Relaxed structures: amorphous Ni50Mo32W18

A learned potential made each cell by melting and quenching, and DFT then relaxed it at 0 K.

A cell of the glass, with its volume free (32 Mo, 50 Ni and 18 W atoms), relaxed in r2SCAN:
100
Lattice="10.9835 0 0 0 10.9835 0 0 0 10.9835" pbc="T T T"
Ni 1.079 10.511 0.038
W 10.263 3.447 0.059
Ni 6.375 4.269 0.177
Ni 4.882 6.232 0.299
Ni 5.496 8.518 0.87
W 9.768 9.743 0.904
Ni 7.192 6.699 0.999
Ni 9.632 7.279 1.108
Ni 8.05 2.881 1.235
Ni 10.264 1.191 1.388
Mo 1.568 1.951 1.414
Mo 4.254 2.379 1.387
Mo 1.207 8.254 1.454
W 3.157 10.181 1.521
Ni 7.927 0.495 1.601
Mo 5.549 0.136 1.734
W 0.542 5.683 1.701
Ni 8.838 5.097 1.871
Mo 3.408 4.823 1.967
Mo 3.487 7.48 2.161
W 7.575 8.901 2.252
Ni 10.389 3.486 2.537
Ni 0.776 10.55 2.471
W 6.085 4.438 2.616
Ni 5.723 6.852 2.867
Ni 2.667 0.849 3.26
Ni 8.948 1.796 3.319
Ni 5.046 9.313 3.268
Ni 9.469 10.555 3.265
Mo 6.488 1.917 3.378
Mo 1.633 3.8 3.545
W 8.396 6.757 3.547
Mo 10.617 8.324 3.478
Ni 0.284 1.622 3.702
Ni 3.962 2.821 3.888
W 8.328 3.933 4.031
Ni 10.506 5.424 4.087
Mo 1.77 6.557 4.074
Mo 2.49 9.25 4.146
Ni 7.041 10.587 4.058
W 4.177 5.269 4.523
W 4.619 0.433 4.645
Ni 6.655 8.148 4.645
Ni 4.291 7.675 4.796
Ni 6.631 5.775 5
W 0.547 10.606 5.002
Ni 2.123 1.692 5.275
Mo 8.729 9.317 5.313
W 5.914 3.33 5.433
Ni 10.609 3.322 5.432
Mo 9.209 0.951 5.583
Ni 10.093 7.324 5.559
Ni 8.951 5.298 5.921
Mo 2.191 3.945 6.023
Ni 6.66 0.981 6.203
Ni 1.109 8.508 6.274
Mo 5.588 9.56 6.334
Ni 4.207 1.97 6.48
Ni 2.823 10.752 6.454
W 2.812 6.682 6.551
Mo 8.289 3.022 6.764
W 0.271 5.739 6.884
Ni 5.348 6.934 6.861
Ni 0.594 1.261 6.999
Mo 7.765 7.394 6.983
Ni 10.378 10.138 7.11
Ni 6.893 4.944 7.194
Mo 4.402 4.587 7.323
Ni 3.505 8.78 7.625
Mo 7.909 9.842 7.775
Ni 10.14 7.911 7.954
Ni 9.452 1.177 8.08
Mo 10.899 3.498 8.146
Mo 4.921 0.21 8.156
Mo 2.592 2.302 8.232
Ni 5.807 2.752 8.154
Ni 8.988 5.567 8.287
Ni 2.129 4.98 8.458
Ni 1.581 7.468 8.494
W 1.505 10.146 8.522
Ni 7.247 1.016 8.617
Ni 3.992 6.596 8.881
Mo 5.69 8.438 9.044
Mo 6.494 5.986 9.275
W 8.137 3.366 9.351
Ni 9.955 10.18 9.445
Mo 0.28 1.418 9.677
W 10.917 5.884 9.785
Mo 8.487 7.825 9.861
Mo 4.238 3.932 9.971
Ni 0.193 8.306 10.227
Mo 3.114 0.974 10.253
Mo 3.024 8.75 10.266
Mo 7.368 10.03 10.429
Ni 8.847 1.164 10.46
Ni 4.89 10.358 10.483
Mo 1.794 3.696 10.604
Ni 8.594 5.396 10.64
W 6.277 1.773 10.72
Mo 2.392 6.238 10.721

A cell of the glass, with its volume free (32 Mo, 50 Ni and 18 W atoms), relaxed in r2SCAN:
100
Lattice="10.9926 0 0 0 10.9926 0 0 0 10.9926" pbc="T T T"
Mo 9.696 5.721 0.098
Mo 5.507 8.698 0.201
Ni 3.875 2.154 0.277
Mo 8.026 0.445 0.381
Ni 7.754 8.793 0.934
Mo 3.905 10.713 0.941
Ni 2.329 3.956 0.984
Ni 5.01 4.358 1.066
Ni 2.954 8.225 1.128
Mo 10.562 0.479 1.176
Ni 7.308 6.202 1.33
Mo 10.764 3.446 1.43
Mo 7.74 3.675 1.554
W 5.901 1.788 1.707
Mo 1.048 6.101 1.825
Ni 5.006 6.823 1.781
Ni 0.572 8.892 1.782
W 1.91 1.502 1.977
W 9.567 7.273 2.065
Ni 6.588 10.397 2.35
Ni 3.4 5.501 2.607
W 8.602 1.259 2.747
Ni 4.59 9.016 2.742
Mo 9.143 9.711 2.754
Ni 2.338 10.121 2.805
Mo 3.86 3.017 2.926
W 6.767 7.925 3.099
Ni 4.491 0.401 3.328
Ni 1.598 4.044 3.315
Ni 10.334 5.112 3.378
Mo 5.901 4.693 3.519
W 2.377 7.705 3.503
Ni 8.141 5.788 3.582
Ni 0.164 10.862 3.71
Mo 10.958 2.29 3.825
Ni 8.773 3.481 3.774
Ni 0.076 8.298 3.981
Mo 6.419 2.177 4.169
Ni 4.632 7.03 4.315
Mo 2.416 1.016 4.555
Ni 8.719 7.982 4.604
Ni 0.945 5.988 4.735
Ni 3.606 9.529 4.787
Mo 7.091 10.388 4.952
W 3.209 5.081 5.084
Ni 8.79 1.476 5.217
Ni 4.123 2.662 5.392
Ni 9.656 10.011 5.413
W 6.772 6.627 5.505
Ni 1.697 3.175 5.597
Mo 1.361 9.951 5.826
Mo 4.845 0.306 5.879
Ni 10.386 3.601 5.899
W 7.905 3.901 5.918
Mo 9.438 5.914 5.918
Mo 2.678 7.543 6.13
Ni 5.343 8.616 6.121
Mo 10.989 1.029 6.285
Ni 5.59 4.153 6.335
Mo 10.911 7.817 6.318
Ni 6.748 1.738 6.628
Ni 4.683 6.213 6.759
Mo 8.002 8.43 6.979
Ni 8.313 0.023 7.14
Ni 2.739 1.459 7.066
Ni 0.859 5.31 7.123
Ni 3.164 3.991 7.294
Ni 3.354 9.889 7.295
Ni 9.185 2.204 7.608
Mo 5.843 10.435 7.938
Mo 7.235 5.982 7.972
W 10.272 9.771 7.964
W 0.759 2.893 8.052
Mo 4.897 2.225 8.197
Ni 7.12 3.536 8.219
W 9.576 4.545 8.289
Ni 1.452 8.58 8.283
Ni 1.286 0.143 8.365
Mo 2.729 6.305 8.476
Mo 10.065 7.114 8.641
Mo 5.351 7.763 8.587
Ni 5.005 4.822 8.743
Ni 7.511 1.283 9.012
Ni 3.372 0.7 9.372
W 7.779 9.722 9.39
Ni 10.141 0.573 9.568
Ni 3.098 3.63 9.637
Mo 3.503 9.088 9.592
Mo 0.828 4.803 9.973
Ni 7.84 7.351 9.989
Ni 7.682 4.833 10.138
Ni 5.633 0.397 10.302
Mo 9.366 2.816 10.367
W 6.198 2.925 10.376
W 1.281 1.996 10.48
Ni 5.79 6.186 10.534
W 1.098 7.516 10.566
W 3.388 6.011 10.846
W 9.909 9.034 10.754
Mo 1.447 10.23 10.794

A cell of the glass, with its volume free (32 Mo, 50 Ni and 18 W atoms), relaxed in r2SCAN:
100
Lattice="10.9773 0 0 0 10.9773 0 0 0 10.9773" pbc="T T T"
Mo 8.306 9.832 0.05
Ni 9.355 7.266 0.173
Mo 3.901 8.485 0.268
Ni 10.959 5.301 0.477
Mo 7.463 5.339 0.644
Ni 0.866 7.518 0.629
W 3.032 1.936 0.805
Ni 5.621 3.503 0.751
Mo 9.432 0.918 0.883
W 6.663 0.93 1.279
Mo 1.85 9.863 1.337
Mo 3.54 4.406 1.539
Ni 2.933 6.788 1.509
Ni 4.263 10.839 1.479
Ni 6.005 9.309 1.831
Mo 0.779 2.864 1.894
Ni 9.486 3.953 1.914
W 10.319 9.151 1.904
Ni 7.962 7.896 2.067
Ni 7.356 3.103 2.196
W 5.484 6.826 2.222
Ni 1.395 5.254 2.444
Ni 0.228 0.52 2.467
W 9.957 6.372 2.534
Ni 4.772 1.95 2.636
Ni 7.534 5.628 2.967
W 7.921 10.39 3.015
Ni 9.223 1.726 3.22
Mo 3.706 8.78 3.226
Mo 1.314 7.475 3.256
W 2.669 0.753 3.363
W 5.467 3.97 3.61
Ni 3.666 5.971 3.606
W 2.535 3.448 3.839
Ni 5.347 10.736 3.764
Ni 1.053 9.826 3.861
Ni 6.89 1.664 4.131
Ni 10.846 4.453 4.072
W 8.399 3.796 4.257
Mo 6.657 8.316 4.284
Mo 9.566 8.343 4.257
Mo 0.477 1.944 4.536
Ni 5.856 5.994 4.673
W 9.923 10.836 4.826
Ni 1.881 5.753 5.065
Ni 8.287 6.156 5.161
Mo 4.679 1.762 5.326
Ni 3.172 10.395 5.307
Ni 1.604 8.238 5.488
Ni 7.481 10.57 5.547
W 3.959 7.359 5.746
Ni 8.573 1.82 5.811
W 4.001 4.44 5.82
Mo 10.716 6.389 5.954
Mo 5.301 9.608 6.051
Ni 0.996 10.563 6.11
Ni 1.057 3.846 6.185
Ni 9.647 4.052 6.203
Mo 6.774 3.916 6.422
Mo 2.449 1.729 6.512
Ni 8.506 8.338 6.477
Mo 6.335 6.95 6.79
Ni 10.685 1.517 6.879
Mo 6.608 1.236 7.367
Ni 2.732 9.191 7.377
Mo 0.01 8.597 7.455
W 8.755 5.989 7.607
Mo 2.101 6.681 7.551
W 9.115 10.664 7.56
Ni 4.614 2.884 7.735
Mo 4.226 0.19 7.863
W 2.468 4.167 8.143
Ni 4.69 5.494 8.134
W 8.882 2.867 8.22
Ni 10.902 4.686 8.225
Mo 6.827 9.438 8.19
Mo 1.232 10.957 8.51
Ni 0.712 2.512 8.633
Mo 4.512 8.004 8.641
Ni 8.815 8.178 8.924
Mo 6.608 3.921 9.08
Ni 6.888 6.389 9.077
Ni 2.858 1.871 9.21
Mo 0.103 6.8 9.318
Ni 10.039 0.879 9.424
Ni 7.644 0.869 9.595
Ni 2.008 8.525 9.56
Ni 9.035 5.088 9.868
Mo 5.259 1.742 10.017
Ni 4.02 3.872 9.988
Ni 2.603 6.114 10.061
Mo 10.764 9.491 10.234
Mo 5.627 10.259 10.298
Ni 3.077 10.71 10.253
W 10.341 3.1 10.545
Ni 1.702 3.812 10.508
Mo 5.012 5.969 10.753
Mo 6.686 7.919 10.813
Ni 0.957 0.986 10.862
Ni 7.919 2.928 10.89

A cell of the glass, with its volume free (32 Mo, 50 Ni and 18 W atoms), relaxed in r2SCAN:
100
Lattice="10.9899 0 0 0 10.9899 0 0 0 10.9899" pbc="T T T"
Mo 2.631 3.822 0.228
Ni 4.063 9.975 0.308
Ni 8.164 4.307 0.367
Mo 8.633 8.705 0.359
Mo 0.369 8.24 0.504
Mo 9.516 2.26 0.592
Ni 9.964 6.242 0.713
Ni 2.922 7.849 0.798
W 5.795 7.526 0.894
W 10.568 10.728 0.888
Mo 1.261 1.74 1.082
Ni 4.936 3.066 1.194
Mo 5.96 0.366 1.402
Ni 1.486 6.072 1.503
Mo 0.213 4.063 1.625
Ni 2.019 9.858 1.762
Ni 8.38 0.112 1.872
Ni 7.319 2.501 2
Mo 3.969 5.701 1.973
W 3.496 0.797 2.199
Ni 8.166 7.116 2.278
W 6.599 4.999 2.359
Mo 4.353 8.838 2.527
Ni 7 9.294 2.549
Ni 8.955 4.243 2.618
Ni 2.981 3.345 2.713
W 9.926 9.083 2.942
Ni 10.348 6.179 3.043
W 9.657 1.789 3.228
Mo 1.256 7.949 3.25
Mo 0.805 0.08 3.532
W 5.288 2.249 3.523
Ni 1.021 2.555 3.579
Mo 6.064 7.196 3.801
Ni 7.404 0.816 3.877
Ni 5.302 10.666 3.883
W 1.593 5.355 4.129
Mo 4.481 4.688 4.235
Ni 3.552 7.096 4.201
Ni 8.236 5.869 4.433
Mo 7.345 3.447 4.548
Ni 8.245 8.311 4.491
Mo 2.911 9.677 4.451
Ni 3.177 1.409 4.555
Mo 10.277 4.032 4.796
Ni 9.344 10.644 4.833
W 10.284 7.035 5.365
Ni 0.061 1.419 5.574
Ni 1.818 7.472 5.722
Mo 0.538 9.745 5.724
Ni 6.056 1.372 5.757
W 1.792 3.251 5.774
Mo 7.045 10.003 5.816
W 6.229 5.391 5.958
Mo 8.654 1.94 6.095
Ni 4.5 10.639 6.056
Ni 3.172 5.498 6.167
Mo 4.216 3.119 6.432
Ni 2.271 0.71 6.548
Mo 4.716 7.632 6.455
Ni 9.265 8.921 6.572
Ni 7.437 7.406 6.711
W 8.801 4.782 6.818
Mo 0.534 5.592 7.016
Mo 2.903 9.184 7.232
Ni 10.93 3.021 7.516
Mo 6.468 3.054 7.533
W 9.726 0.164 7.567
Ni 4.61 1.159 7.84
Ni 7.182 0.637 7.891
Mo 0.45 8.079 7.877
Ni 4.845 5.459 8.043
W 5.653 9.601 8.01
Ni 2.738 6.861 8.084
Ni 1.076 10.543 8.229
Mo 2.383 4.283 8.308
Mo 9.193 7.173 8.568
Ni 8.006 9.363 8.572
W 2.178 1.748 8.801
Mo 8.88 2.54 8.814
W 7.236 5.086 8.909
Ni 6.388 7.375 9.038
Ni 3.506 10.556 9.079
Mo 4.529 3.308 9.405
Mo 9.821 4.904 9.502
Ni 4.303 8.261 9.622
Ni 10.322 9.589 9.57
Ni 10.821 1.037 9.664
Ni 2 8.615 9.677
Ni 5.647 0.53 9.846
Mo 1.025 6.052 9.939
Ni 0.528 3.263 9.995
W 8.301 0.199 10.222
Mo 3.625 6.019 10.309
W 6.767 2.54 10.474
Ni 6.386 9.428 10.506
Ni 1.717 10.76 10.59
Ni 3.667 1.372 10.792
Ni 7.767 6.518 10.872
Ni 5.785 5.016 10.968

A cell of the glass, with its volume free (32 Mo, 50 Ni and 18 W atoms), relaxed in r2SCAN:
100
Lattice="10.9861 0 0 0 10.9861 0 0 0 10.9861" pbc="T T T"
Ni 10.603 5.627 0.002
Mo 10.26 3.187 0.071
W 4.908 6.923 0.106
Ni 0.628 7.716 0.18
Ni 3.093 2.223 0.378
W 7.843 2.644 0.548
Ni 1.579 4.127 0.498
Ni 7.403 6.825 0.574
Ni 1.929 10.946 0.619
Ni 3.947 4.612 0.653
Mo 9.993 0.498 0.899
Mo 8.648 9.304 1.217
Ni 6.12 8.946 1.297
Ni 3.575 9.084 1.255
Mo 4.556 0.325 1.426
Mo 5.407 2.706 1.383
Mo 2.495 6.835 1.684
Ni 9.854 7.072 1.739
W 1.072 1.967 1.779
Mo 8.456 4.898 1.786
Ni 5.987 5.157 1.832
W 0.892 9.297 2.05
Mo 7.396 0.592 2.342
W 10.931 4.74 2.378
Ni 3.372 2.337 2.793
Mo 9.495 2.435 2.83
Ni 7.56 7.518 2.806
Mo 2.393 4.637 2.946
W 4.833 6.921 3.055
Ni 7.069 3.192 3.195
Mo 2.366 0.084 3.375
Mo 10.389 0.099 3.489
Ni 9.789 8.675 3.459
W 5.325 9.511 3.528
Mo 0.651 7.042 3.595
Ni 2.908 8.641 3.639
Mo 5.399 1.174 3.901
Mo 4.764 4.235 3.941
Ni 7.815 9.774 3.897
Ni 6.943 5.473 4.049
Ni 9.325 6.281 4.064
Mo 0.985 2.586 4.286
Mo 9.051 4.007 4.727
Ni 6.597 7.727 4.931
Ni 0.735 9.174 4.901
W 7.805 1.402 4.972
Ni 0.445 4.96 4.966
Mo 2.743 6.643 5.044
W 3.404 1.914 5.326
Ni 3.837 10.482 5.267
Ni 2.654 4.255 5.441
Ni 6.382 3.479 5.622
W 8.896 8.105 5.74
Ni 4.49 8.31 5.697
W 9.577 10.55 5.876
Mo 1.311 0.426 6.026
Ni 10.127 2.029 5.985
Mo 5.061 5.844 6.017
Mo 6.702 10.17 6.084
Ni 0.279 6.978 6.217
Mo 7.77 5.755 6.365
Ni 5.508 1.376 6.664
Ni 2.279 8.62 6.75
Ni 8.352 3.386 6.98
W 1.232 2.928 7.167
Mo 4.223 3.646 7.225
Ni 10.264 4.945 7.176
Ni 8.064 1.06 7.414
Mo 2.261 5.575 7.536
Mo 6.547 8.089 7.467
W 10.974 8.952 7.593
W 4.154 10.032 7.611
Ni 3.216 1.492 7.888
Ni 10.607 0.533 7.962
Ni 6.425 4.385 8.001
Ni 9.037 7.116 7.975
Mo 4.132 7.357 8.228
W 8.555 9.844 8.402
Ni 1.756 10.587 8.369
Ni 9.963 2.777 8.465
Ni 6.183 0.014 8.568
Ni 0.307 6.8 8.8
Ni 7.456 2.584 9.103
Ni 0.53 4.368 9.187
Ni 6.772 6.47 9.209
Ni 2.774 3.488 9.308
W 8.782 4.863 9.339
Ni 4.546 5.12 9.28
Ni 9.045 0.956 9.749
W 1.088 1.654 9.775
Mo 5.141 2.477 9.752
Mo 2.512 8.614 9.784
Mo 3.706 0.224 9.94
Ni 7.182 8.735 10.04
Mo 2.286 6.026 10.108
Ni 4.993 9.202 10.054
Mo 10.85 9.928 10.07
Mo 9.346 7.692 10.262
Ni 6.511 4.54 10.563
W 6.795 0.187 10.89

A cell of the glass, with its volume free (32 Mo, 50 Ni and 18 W atoms), relaxed in r2SCAN:
100
Lattice="10.9889 0 0 0 10.9889 0 0 0 10.9889" pbc="T T T"
W 2.707 1.159 0.053
W 8.916 3.848 0.119
Mo 8.569 6.641 0.102
W 7.834 9.531 0.072
Mo 2.421 5.588 0.433
Ni 1.34 9.774 0.502
W 6.661 2.762 0.828
Ni 2.875 8.015 0.986
Ni 4.884 1.081 1.209
Mo 3.965 3.725 1.229
Ni 9.83 10.383 1.242
W 0.484 6.955 1.351
Ni 5.83 9.928 1.36
Ni 1.334 3.303 1.543
W 4.731 6.555 1.488
W 0.785 0.847 1.78
Ni 9.757 2.303 1.837
Mo 6.964 5.122 2.106
Ni 6.862 7.731 2.058
W 9.301 8.021 2.154
Mo 3.162 10.201 2.202
Ni 7.427 1.163 2.433
Mo 9.687 4.886 2.421
Ni 7.871 9.938 2.627
Ni 3.109 1.701 2.688
Ni 0.456 9.296 2.798
Ni 4.855 8.523 3.007
Mo 5.402 2.85 3.197
Mo 1.327 5.131 3.343
Ni 9.924 0.37 3.363
Ni 4.123 5.195 3.369
Mo 2.516 7.71 3.448
W 5.297 0.098 3.658
Ni 10.745 7.037 3.937
W 0.315 2.621 3.995
Ni 8.118 6.662 3.966
Mo 8.701 2.606 4.056
W 1.842 0.088 4.249
Ni 7.111 4.471 4.388
Ni 9.426 9.146 4.432
W 2.831 3.259 4.492
Mo 6.835 8.789 4.528
Ni 7.909 0.116 4.696
Ni 5.337 6.76 4.734
Mo 9.736 4.889 5.032
Ni 6.53 2.005 5.19
Mo 0.933 8.762 5.268
Mo 3.886 8.997 5.334
Mo 2.736 6.018 5.417
Mo 4.013 1.241 5.618
W 10.414 0.171 5.686
W 5.036 4.226 5.701
Ni 1.043 4.227 6.009
Ni 1.5 1.832 6.203
Ni 10.184 2.621 6.324
Mo 9.164 7.454 6.311
Mo 7.147 5.971 6.44
Ni 0.415 6.533 6.37
W 6.078 10.699 6.426
Ni 8.397 9.753 6.609
Ni 8.313 1.195 6.793
Mo 7.886 3.568 6.772
Ni 6.208 8.22 6.824
Ni 2.244 10.517 6.752
Ni 2.147 7.953 7.245
Mo 4.331 6.348 7.291
Mo 3.292 3.377 7.434
Ni 10.106 4.826 7.455
Mo 5.858 2.039 7.621
Mo 10.813 9.137 7.678
Ni 10.878 0.836 7.934
Mo 4.138 8.987 8.058
Ni 5.836 4.457 8.175
Ni 0.65 3.302 8.273
W 1.79 5.555 8.273
Mo 4.19 0.477 8.577
Mo 8.206 8.121 8.615
Ni 2.006 1.547 8.673
Ni 10.367 6.773 8.717
Ni 9.418 2.578 8.754
Ni 6.17 6.809 8.782
W 8.537 0.029 8.859
Mo 8.248 5.179 8.912
Ni 6.328 9.643 8.88
Mo 1.748 10.166 9.103
Ni 7.207 2.812 9.434
Ni 3.896 4.785 9.465
Mo 1.623 7.728 9.776
Ni 4.758 2.608 10.002
Ni 4.008 7.073 9.974
Ni 2.19 3.41 10.13
Ni 10.734 0.126 10.151
Ni 6.298 0.602 10.284
Mo 0.079 5 10.38
Mo 10.271 8.684 10.42
Ni 0.077 2.389 10.631
Mo 6.091 5.086 10.615
W 4.107 9.683 10.653
Ni 6.087 7.891 10.793
Ni 8.624 1.228 10.983
